Relaxed structures from a DFT study of one Y atom on free-standing monolayer 1H-MoS2 with two neighbouring empty S columns

They can include metastable forms and reference structures, such as a clean host or a free molecule. Learned potentials proposed many of the starting structures, and made any amorphous part.

A slab (Mo27S50Y, net moment 1 μB), relaxed in r2SCAN+rVV10:
78
Lattice="14.2758 8.2421 0 -14.2758 8.2421 0 0 0 17" pbc="T T F"
S -2.341 4.13 6.598
S 0.748 4.093 6.613
S -0.795 6.915 6.635
S -2.392 9.634 6.648
S -0.745 12.391 6.624
S -2.211 15.118 6.574
S 2.112 1.255 6.678
S -5.555 4.101 6.691
S 3.936 4.065 6.699
S 7.131 4.124 6.693
S -10.488 6.902 6.722
S -7.213 6.872 6.699
S -4.001 6.879 6.658
S 2.402 6.859 6.667
S 5.59 6.869 6.698
S 8.82 6.901 6.69
S -8.831 9.612 6.716
S -5.603 9.62 6.683
S 0.82 9.625 6.654
S 3.994 9.629 6.687
S 7.209 9.628 6.707
S 10.485 9.627 6.655
S -3.955 12.367 6.657
S 2.33 12.429 6.668
S 5.52 12.378 6.708
Mo -2.143 2.345 8.129
Mo 0.527 2.316 8.15
Mo -0.473 15.68 8.059
Mo -7.156 5.037 8.249
Mo -3.959 5.038 8.203
Mo 2.356 5.014 8.217
Mo 5.542 5.026 8.246
Mo -0.794 5.07 8.178
Mo -5.59 7.783 8.231
Mo -2.393 7.802 8.201
Mo 0.801 7.792 8.205
Mo 3.983 7.786 8.236
Mo 7.208 7.791 8.246
Mo 10.499 7.802 8.195
Mo -7.189 10.532 8.247
Mo -3.976 10.54 8.217
Mo -0.778 10.532 8.2
Mo 2.378 10.549 8.225
Mo 8.831 10.524 8.247
Mo -5.513 13.292 8.227
Mo -2.323 13.274 8.187
Mo 0.735 13.371 8.194
Mo 3.832 2.25 8.261
Mo -12.152 7.74 8.266
Mo -8.817 7.79 8.26
Mo 5.579 10.537 8.252
Mo 3.894 13.307 8.253
S -2.319 4.094 9.724
S 0.712 4.07 9.743
S -0.799 6.89 9.749
S -2.058 15.131 9.738
S 2.024 1.287 9.848
S -5.52 4.119 9.778
S 3.916 4.097 9.783
S 7.148 4.134 9.789
S -10.482 6.894 9.806
S -7.188 6.875 9.796
S -3.972 6.867 9.764
S 2.374 6.855 9.771
S 5.583 6.872 9.788
S 8.863 6.902 9.759
S -8.816 9.619 9.797
S -5.575 9.62 9.779
S -2.377 9.627 9.761
S 0.8 9.617 9.762
S 3.971 9.626 9.789
S 7.216 9.622 9.795
S 10.625 9.614 9.775
S -3.925 12.375 9.764
S -0.746 12.39 9.757
S 2.295 12.423 9.78
S 5.521 12.377 9.798
Y -0.694 0.853 10.426

A slab (Mo27S50Y, net moment 1 μB), relaxed in r2SCAN+rVV10:
78
Lattice="14.2758 8.2421 0 -14.2758 8.2421 0 0 0 17" pbc="T T F"
S -10.355 6.839 6.614
S 11.989 7.007 6.574
S 7.15 9.592 6.648
S 10.36 9.64 6.624
S 5.593 12.334 6.636
S 2.409 12.388 6.599
S 0.735 3.946 6.723
S -2.345 4.042 6.668
S 3.911 4.027 6.717
S -5.528 4.136 6.655
S -0.794 6.829 6.709
S 2.348 6.798 6.7
S 5.532 6.818 6.684
S -7.132 6.889 6.667
S -3.937 6.883 6.688
S 8.735 6.872 6.657
S -12.131 9.44 6.679
S -8.785 9.615 6.7
S -5.529 9.645 6.699
S 0.776 9.619 6.691
S 3.959 9.576 6.659
S -2.33 9.667 6.708
S -7.137 12.352 6.694
S -3.887 12.426 6.691
S -0.693 12.505 6.655
Mo 13.345 8.232 8.058
Mo 0.962 13.45 8.129
Mo -2.327 2.19 8.194
Mo -7.124 5.036 8.205
Mo -3.948 5.024 8.225
Mo 5.529 4.988 8.248
Mo 8.757 5.06 8.228
Mo -12.004 7.536 8.151
Mo 3.948 7.748 8.232
Mo -8.753 7.771 8.218
Mo -5.539 7.794 8.236
Mo 0.786 7.764 8.25
Mo 7.142 7.767 8.217
Mo 10.337 7.831 8.187
Mo -7.15 10.525 8.246
Mo 2.386 10.532 8.204
Mo 5.562 10.507 8.201
Mo 8.734 10.54 8.2
Mo -3.922 10.585 8.246
Mo -0.744 10.624 8.247
Mo 3.996 13.257 8.178
Mo -2.266 13.43 8.195
Mo 0.629 2.087 8.268
Mo 2.34 4.949 8.261
Mo -0.802 4.957 8.254
Mo -2.358 7.802 8.253
Mo -10.408 10.432 8.262
S -10.392 6.82 9.744
S 12.078 7.133 9.738
S 2.389 12.424 9.725
S -2.367 4.014 9.781
S 0.732 3.956 9.807
S 3.925 4.036 9.798
S -5.545 4.122 9.763
S -0.794 6.831 9.799
S 2.362 6.818 9.797
S 5.546 6.842 9.78
S -7.15 6.867 9.771
S -3.951 6.864 9.79
S 8.757 6.894 9.765
S -12.146 9.347 9.849
S -8.767 9.581 9.784
S -5.53 9.638 9.789
S 0.81 9.64 9.778
S 3.964 9.607 9.765
S 7.151 9.608 9.761
S 10.359 9.64 9.757
S -2.333 9.676 9.795
S 5.57 12.343 9.75
S -7.119 12.361 9.789
S -3.864 12.463 9.76
S -0.634 12.633 9.776
Y 0.394 15.453 10.426

A slab (Mo27S50Y, net moment 1 μB), relaxed in r2SCAN+rVV10:
78
Lattice="14.2758 8.2421 0 -14.2758 8.2421 0 0 0 17" pbc="T T F"
S 0.713 4.043 6.484
S -5.541 4.14 6.516
S 3.98 4.127 6.474
S -2.332 4.166 6.474
S 7.192 4.164 6.539
S 2.39 6.843 6.528
S -10.423 6.876 6.479
S -7.159 6.899 6.509
S -3.959 6.897 6.53
S -0.779 6.901 6.534
S 5.606 6.891 6.532
S 3.968 9.631 6.532
S 7.18 9.632 6.526
S 10.439 9.609 6.522
S -8.738 9.658 6.471
S -5.529 9.656 6.535
S 2.317 12.442 6.544
S 5.525 12.384 6.525
S 2.147 1.307 6.611
S 8.877 6.917 6.578
S 0.811 9.635 6.552
S -2.356 9.652 6.554
S -3.879 12.426 6.581
S -0.755 12.434 6.575
S -2.027 15.234 6.664
Mo 0.379 2.232 8.02
Mo 3.934 2.289 7.972
Mo -2.236 2.37 7.992
Mo 2.378 4.966 8.048
Mo -8.783 7.825 8.037
Mo 5.569 5.047 8.071
Mo -7.151 5.062 8.062
Mo -3.959 5.056 8.073
Mo -0.777 5.056 8.081
Mo -12.017 7.704 8.058
Mo -5.56 7.809 8.076
Mo -2.369 7.806 8.098
Mo 0.813 7.783 8.09
Mo 3.988 7.782 8.08
Mo 7.212 7.807 8.09
Mo 10.485 7.835 8.134
Mo -0.764 10.544 8.119
Mo 5.565 10.544 8.078
Mo -7.142 10.554 8.073
Mo -3.941 10.564 8.113
Mo 2.387 10.558 8.096
Mo 8.766 10.564 8.071
Mo -5.486 13.314 8.114
Mo 3.927 13.324 8.081
Mo 0.742 13.388 8.13
Mo -2.305 13.328 8.176
Mo -0.391 15.647 8.325
S 0.745 3.953 9.597
S -2.326 4.093 9.626
S 3.947 4.051 9.577
S 7.154 4.143 9.631
S -5.556 4.155 9.616
S 2.401 6.806 9.617
S -10.417 6.944 9.613
S -7.189 6.908 9.603
S -3.975 6.88 9.636
S -0.772 6.879 9.648
S 5.592 6.878 9.627
S -8.807 9.638 9.572
S -5.567 9.635 9.636
S 3.982 9.623 9.637
S 7.174 9.645 9.628
S 10.415 9.691 9.626
S 5.537 12.394 9.619
S 8.827 6.919 9.653
S -2.362 9.629 9.668
S 0.831 9.612 9.654
S -3.933 12.381 9.685
S -0.721 12.39 9.705
S 2.347 12.445 9.654
S 1.012 0.635 9.802
S -2.153 15.145 9.874
Y -1.381 1.174 10.529

A slab (Mo27S50Y, net moment 1 μB), relaxed in r2SCAN+rVV10:
78
Lattice="14.2758 8.2421 0 -14.2758 8.2421 0 0 0 17" pbc="T T F"
S 0.737 4.1 6.532
S 2.118 1.273 6.64
S 3.943 4.101 6.585
S -5.54 4.157 6.645
S -2.338 4.168 6.562
S 7.149 4.166 6.619
S -7.151 6.901 6.637
S -3.948 6.919 6.627
S -0.77 6.934 6.628
S 2.392 6.878 6.644
S 5.566 6.907 6.639
S 8.78 6.927 6.623
S -8.777 9.646 6.587
S -5.542 9.666 6.626
S 10.436 9.67 6.586
S -3.901 12.428 6.644
S -2.228 15.185 6.612
S -10.442 6.893 6.692
S -2.34 9.688 6.651
S 0.832 9.679 6.676
S 3.982 9.673 6.684
S 7.181 9.675 6.659
S 5.525 12.419 6.7
S -0.691 12.492 6.704
S 2.363 12.486 6.738
Mo 0.492 2.312 8.038
Mo 3.867 2.26 8.099
Mo -2.171 2.373 8.07
Mo 10.415 7.856 8.142
Mo -0.615 16.041 8.119
Mo 2.357 4.982 8.153
Mo 5.54 5.045 8.167
Mo -7.125 5.081 8.212
Mo -3.935 5.074 8.172
Mo -0.772 5.063 8.154
Mo 8.758 5.089 8.174
Mo -8.761 7.835 8.175
Mo -5.546 7.829 8.18
Mo -2.359 7.832 8.19
Mo 0.813 7.813 8.201
Mo 3.979 7.802 8.205
Mo 7.18 7.822 8.188
Mo -7.162 10.571 8.161
Mo -3.949 10.588 8.191
Mo -0.756 10.595 8.228
Mo 5.585 10.573 8.235
Mo 8.809 10.575 8.192
Mo -2.305 13.352 8.211
Mo -11.938 7.841 8.265
Mo 2.398 10.587 8.254
Mo 3.951 13.349 8.286
Mo 0.826 13.404 8.322
S 0.751 3.934 9.701
S 3.908 4.042 9.685
S -2.297 4.098 9.702
S -5.505 4.16 9.74
S 7.141 4.158 9.716
S 2.385 6.823 9.729
S -7.144 6.937 9.735
S -3.951 6.904 9.734
S -0.773 6.885 9.738
S 5.576 6.873 9.736
S 8.806 6.933 9.709
S 12.033 7.013 9.712
S -8.82 9.665 9.688
S -5.569 9.668 9.725
S 10.548 9.681 9.708
S -3.937 12.427 9.74
S -10.324 7.025 9.81
S 0.812 9.636 9.777
S 3.996 9.629 9.78
S 7.216 9.647 9.753
S -2.37 9.662 9.753
S -0.757 12.421 9.807
S 2.383 12.414 9.848
S 5.585 12.412 9.797
S 0.809 15.294 9.88
Y -0.858 0.982 10.468

A slab (Mo27S50Y, net moment 1 μB), relaxed in r2SCAN+rVV10:
78
Lattice="14.2758 8.2421 0 -14.2758 8.2421 0 0 0 17" pbc="T T F"
S 2.147 1.297 6.598
S 3.948 4.177 6.618
S -8.679 9.622 6.588
S 0.708 4.062 6.676
S 7.181 4.177 6.713
S -10.353 6.847 6.68
S -7.096 6.881 6.708
S 5.563 6.911 6.738
S 8.801 6.93 6.749
S -5.49 9.669 6.734
S 10.441 9.667 6.734
S -2.325 4.072 6.763
S -5.523 4.152 6.753
S -3.912 6.89 6.764
S -0.779 6.868 6.797
S 2.362 6.881 6.755
S 12.169 7.04 6.803
S -2.323 9.675 6.801
S 0.808 9.668 6.816
S 3.954 9.666 6.791
S 7.162 9.66 6.757
S 5.529 12.396 6.781
S -3.855 12.461 6.791
S -0.701 12.511 6.848
S 2.331 12.484 6.846
Mo 3.926 2.269 8.039
Mo 0.543 2.175 8.126
Mo -11.975 7.783 8.149
Mo 2.349 4.968 8.236
Mo 5.544 5.038 8.246
Mo -8.734 7.824 8.196
Mo -7.141 10.566 8.234
Mo -2.23 2.252 8.291
Mo -3.937 5.044 8.317
Mo -0.771 4.988 8.329
Mo -7.126 5.072 8.298
Mo 8.769 5.095 8.294
Mo -5.528 7.821 8.284
Mo -2.351 7.81 8.344
Mo 0.804 7.793 8.341
Mo 3.966 7.791 8.31
Mo 7.171 7.816 8.296
Mo 10.413 7.868 8.303
Mo -3.928 10.598 8.324
Mo 5.568 10.564 8.331
Mo 8.773 10.569 8.301
Mo 3.952 13.351 8.347
Mo 13.531 8.068 8.401
Mo -0.757 10.604 8.375
Mo 2.385 10.59 8.371
Mo -2.275 13.404 8.378
Mo 0.817 13.437 8.441
S 3.901 3.985 9.736
S -8.843 9.65 9.717
S 0.815 3.811 9.816
S 7.138 4.143 9.802
S 2.387 6.791 9.839
S -7.161 6.937 9.805
S 5.567 6.853 9.831
S 8.782 6.929 9.84
S -10.374 7.075 9.794
S -5.57 9.668 9.826
S 10.425 9.675 9.846
S -2.327 4.045 9.867
S -5.538 4.151 9.857
S -0.769 6.843 9.891
S -3.961 6.89 9.869
S 12.005 7.084 9.925
S 0.812 9.634 9.913
S 3.986 9.623 9.887
S 7.183 9.641 9.86
S -2.367 9.662 9.897
S -3.928 12.448 9.875
S 2.383 12.444 9.942
S 5.568 12.418 9.877
S 0.819 15.423 9.934
S -0.748 12.457 9.953
Y -11.925 9.539 10.412

A slab (Mo27S50Y, net moment 1 μB), relaxed in r2SCAN+rVV10:
78
Lattice="14.2758 8.2421 0 -14.2758 8.2421 0 0 0 17" pbc="T T F"
S 3.948 4.189 6.516
S -8.646 9.588 6.51
S -10.352 6.858 6.576
S -7.099 6.87 6.627
S 5.56 6.903 6.613
S 8.773 6.905 6.614
S -12.04 9.499 6.551
S -5.474 9.64 6.636
S 10.384 9.644 6.616
S 7.15 9.652 6.636
S -7.08 12.389 6.592
S -2.32 4.046 6.69
S 0.741 3.975 6.683
S -5.518 4.146 6.658
S -0.776 6.801 6.718
S -3.909 6.866 6.676
S 2.352 6.858 6.655
S 12.114 7.038 6.66
S -2.313 9.639 6.689
S 0.802 9.631 6.697
S 3.949 9.647 6.662
S -3.845 12.435 6.663
S 5.543 12.386 6.658
S -0.686 12.496 6.69
S 2.339 12.457 6.679
Mo -10.292 10.533 7.952
Mo 0.719 2.026 8.143
Mo 5.573 5.035 8.126
Mo -12.033 7.681 8.069
Mo -8.731 7.807 8.121
Mo -7.114 10.552 8.137
Mo -2.319 2.155 8.2
Mo -3.935 5.024 8.23
Mo 2.381 4.974 8.156
Mo -7.128 5.056 8.199
Mo 8.777 5.077 8.168
Mo -5.522 7.802 8.198
Mo 0.802 7.768 8.242
Mo 3.964 7.783 8.193
Mo 7.161 7.804 8.172
Mo 10.358 7.827 8.181
Mo -3.908 10.581 8.211
Mo -0.748 10.592 8.245
Mo 2.379 10.57 8.235
Mo 5.556 10.551 8.208
Mo 8.747 10.552 8.195
Mo 3.957 13.333 8.212
Mo -2.264 13.4 8.229
Mo 0.857 13.478 8.218
Mo -0.771 4.933 8.27
Mo -2.344 7.785 8.25
Mo 13.339 8.199 8.315
S 3.968 4.041 9.646
S -8.802 9.635 9.637
S 7.166 4.139 9.688
S 2.396 6.805 9.745
S -7.158 6.91 9.721
S 5.572 6.853 9.71
S 8.753 6.897 9.723
S -10.429 7.02 9.693
S 7.159 9.625 9.746
S -5.54 9.659 9.729
S -3.896 12.444 9.744
S 0.871 3.83 9.768
S -2.349 3.988 9.779
S -5.546 4.131 9.76
S -0.768 6.815 9.798
S -3.953 6.872 9.782
S 11.974 7.057 9.83
S 0.81 9.631 9.789
S 3.971 9.62 9.764
S 10.367 9.622 9.761
S -2.344 9.658 9.786
S 5.549 12.397 9.759
S -0.689 12.513 9.771
S 2.351 12.476 9.764
S -13.504 8.499 9.917
Y 2.797 1.71 10.49

A slab (Mo27S50Y, net moment 1 μB), relaxed in r2SCAN+rVV10:
78
Lattice="14.2758 8.2421 0 -14.2758 8.2421 0 0 0 17" pbc="T T F"
S 0.791 0.536 6.628
S 4.011 4.255 6.572
S -8.641 9.585 6.582
S -7.053 12.404 6.646
S -5.513 4.167 6.727
S -2.303 4.165 6.715
S 2.402 6.846 6.714
S -10.51 6.948 6.703
S -7.171 6.898 6.724
S -3.933 6.897 6.719
S -0.747 6.85 6.74
S 8.847 6.939 6.683
S 5.634 6.951 6.666
S -5.483 9.629 6.679
S -2.304 9.626 6.707
S 0.851 9.616 6.721
S 4.012 9.643 6.706
S 7.215 9.686 6.699
S 10.495 9.689 6.705
S -3.87 12.385 6.673
S -0.67 12.422 6.695
S 2.406 12.411 6.702
S 5.546 12.418 6.73
S -2.204 15.15 6.652
S 0.772 3.927 6.754
Mo 4.172 2.448 8.062
Mo 2.438 4.971 8.23
Mo 5.628 5.099 8.181
Mo 4.02 7.796 8.245
Mo 7.23 7.841 8.229
Mo 10.472 7.844 8.227
Mo -8.811 7.856 8.226
Mo -7.092 10.552 8.194
Mo -3.903 10.558 8.24
Mo -5.46 13.318 8.209
Mo -2.28 13.313 8.229
Mo -0.528 15.803 8.234
Mo 0.196 2.169 8.293
Mo -2.201 2.417 8.279
Mo -0.735 5.03 8.314
Mo -7.131 5.069 8.274
Mo -3.938 5.083 8.285
Mo -12.232 7.464 8.273
Mo -5.539 7.82 8.256
Mo -2.337 7.803 8.282
Mo 0.836 7.782 8.276
Mo 2.429 10.545 8.273
Mo -0.722 10.554 8.263
Mo 5.596 10.565 8.267
Mo 8.814 10.574 8.261
Mo 0.904 13.347 8.262
Mo 3.944 13.344 8.291
S 7.21 4.163 9.741
S -5.524 4.152 9.823
S 4.053 4.159 9.75
S 2.433 6.823 9.789
S -7.19 6.932 9.784
S -3.956 6.915 9.834
S -0.744 6.883 9.845
S 5.644 6.902 9.771
S 8.843 6.919 9.756
S 0.846 9.623 9.823
S 4.019 9.618 9.819
S -8.761 9.675 9.757
S -5.524 9.664 9.785
S -2.326 9.656 9.817
S 7.219 9.651 9.806
S 10.483 9.652 9.809
S -3.89 12.402 9.775
S -0.693 12.438 9.807
S 5.558 12.405 9.826
S -2.236 15.138 9.791
S 0.843 3.914 9.885
S -2.325 4.144 9.875
S -10.49 7.001 9.864
S 2.387 12.411 9.851
S 0.635 0.41 9.992
Y 2.745 1.881 10.428

A slab (Mo27S50Y, net moment 1 μB), relaxed in r2SCAN+rVV10:
78
Lattice="14.2758 8.2421 0 -14.2758 8.2421 0 0 0 17" pbc="T T F"
Y -1.337 1.477 6.419
S -13.455 8.586 7.219
S 0.83 3.909 7.391
S -2.295 3.968 7.406
S 3.968 4.044 7.436
S -5.546 4.143 7.399
S -0.754 6.81 7.386
S 2.4 6.821 7.39
S -7.157 6.915 7.41
S -3.938 6.861 7.383
S 5.568 6.865 7.397
S 8.76 6.893 7.398
S -10.417 6.989 7.445
S 12.056 7.115 7.351
S -8.77 9.635 7.446
S -5.521 9.644 7.394
S -2.329 9.641 7.369
S 0.817 9.63 7.372
S 3.965 9.636 7.379
S 7.146 9.639 7.394
S 10.35 9.633 7.42
S -7.107 12.371 7.411
S -3.871 12.439 7.392
S 5.549 12.407 7.387
S -0.665 12.504 7.393
S 2.358 12.472 7.39
Mo -0.745 4.948 8.941
Mo -3.93 5.016 8.935
Mo -7.132 5.068 8.947
Mo 8.778 5.067 8.945
Mo -5.52 7.801 8.941
Mo -2.337 7.78 8.921
Mo 0.817 7.772 8.923
Mo 3.972 7.789 8.936
Mo 7.158 7.802 8.948
Mo -3.903 10.574 8.924
Mo -0.746 10.587 8.914
Mo 2.382 10.573 8.924
Mo 5.549 10.559 8.935
Mo 3.958 13.333 8.941
Mo -2.252 13.407 8.92
Mo 0.832 2.107 8.978
Mo 2.396 4.972 8.951
Mo 5.569 5.038 8.964
Mo -12.029 7.701 9.009
Mo -8.743 7.825 8.986
Mo 10.347 7.816 8.965
Mo 13.346 8.279 8.974
Mo -7.108 10.541 8.967
Mo 8.723 10.56 8.962
Mo 0.878 13.462 8.952
Mo -2.37 2.162 9.069
Mo -10.281 10.53 9.062
S 0.79 3.991 10.51
S -2.322 4.08 10.529
S -5.531 4.155 10.497
S -0.756 6.83 10.467
S 2.386 6.843 10.482
S -10.385 6.873 10.549
S -7.12 6.896 10.508
S -3.921 6.865 10.479
S 5.562 6.888 10.501
S 8.753 6.88 10.507
S 12.068 7.028 10.516
S -11.954 9.5 10.535
S -5.483 9.643 10.492
S -2.319 9.643 10.468
S 0.808 9.634 10.466
S 3.955 9.641 10.484
S 7.128 9.642 10.503
S -7.088 12.383 10.504
S -3.849 12.433 10.464
S 5.547 12.394 10.492
S -0.69 12.493 10.465
S 2.35 12.453 10.49
S 3.983 4.134 10.556
S -8.678 9.63 10.572
S 10.297 9.604 10.581
